Relaxed crystal structures

Ca3(SeO3)2Cl2 (C2/m), relaxed in r2SCAN:
{"group": "C2/m", "cell": {"a": 10.089, "b": 6.983, "c": 7.897, "beta": 120.61}, "sites": [["Ca", "2a", 0, 0, 0], ["Ca", "4i", 0.4757, 0, 0.2226], ["Se", "4i", 0.1453, 0, 0.7328], ["Cl", "4i", 0.2831, 0, 0.3778], ["O", "4i", 0.3407, 0, 0.8758], ["O", "8j", 0.0898, 0.1811, 0.8286]]}

Ca2TiO4 (Pbca), relaxed in r2SCAN:
{"group": "Pbca", "cell": {"a": 5.417, "b": 5.39, "c": 11.883}, "sites": [["Ti", "4a", 0, 0, 0], ["Ca", "8c", 0.0123, 0.0286, 0.3512], ["O", "8c", 0.2108, 0.2897, 0.0182], ["O", "8c", -0.0553, -0.0146, 0.1635]]}

Ca2TiO4 (Pbam), no spin, relaxed in r2SCAN:
{"group": "Pbam", "cell": {"a": 5.664, "b": 9.487, "c": 3.15}, "sites": [["Ti", "2a", 0, 0, 0], ["Ca", "4h", 0.076, 0.3195, 0.5], ["O", "4h", 0.2184, 0.0471, 0.5], ["O", "4g", 0.3735, 0.3128, 0]]}

CaMgTi2O6 (R3), relaxed in r2SCAN:
{"group": "R3", "cell": {"a": 5.254, "c": 13.689}, "sites": [["Ca", "3a", 0, 0, 0.272], ["Mg", "3a", 0, 0, 0.7929], ["Ti", "3a", 0, 0, 0.0099], ["Ti", "3a", 0, 0, 0.5051], ["O", "9b", 0.0452, 0.3346, 0.0728], ["O", "9b", 0.6548, 0.9057, 0.5693]]}

CaTa2O6 (P-31m), relaxed in r2SCAN:
{"group": "P-31m", "cell": {"a": 5.277, "c": 4.96}, "sites": [["Ca", "1a", 0, 0, 0], ["Ta", "2d", "1/3", "2/3", 0.5], ["O", "6k", 0.37, 0, 0.283]]}

CaNb2O6 (P-3), relaxed in r2SCAN:
{"group": "P-3", "cell": {"a": 5.281, "c": 4.958}, "sites": [["Ca", "1a", 0, 0, 0], ["Nb", "2d", "1/3", "2/3", 0.5462], ["O", "6g", 0.3665, -0.0044, 0.2821]]}

CaNb2O6 (P-3), relaxed in HSE06:
{"group": "P-3", "cell": {"a": 5.263, "c": 5.002}, "sites": [["Ca", "1a", 0, 0, 0], ["Nb", "2d", "1/3", "2/3", 0.5439], ["O", "6g", 0.3684, -0.0033, 0.2851]]}

CaTa2O6 (P-3), relaxed in r2SCAN:
{"group": "P-3", "cell": {"a": 5.277, "c": 4.961}, "sites": [["Ca", "1a", 0, 0, 0], ["Ta", "2d", "1/3", "2/3", 0.5182], ["O", "6g", 0.3688, -0.0024, 0.2828]]}
